Relaxed crystal structures

CoPS (P2/m), relaxed in r2SCAN:
{"group": "P2/m", "cell": {"a": 4.438, "b": 3.37, "c": 5.406, "beta": 88.85}, "sites": [["Co", "1a", 0, 0, 0], ["Co", "1h", 0.5, 0.5, 0.5], ["P", "2m", 0.1987, 0, 0.3813], ["S", "2n", 0.2966, 0.5, 0.8701]]}
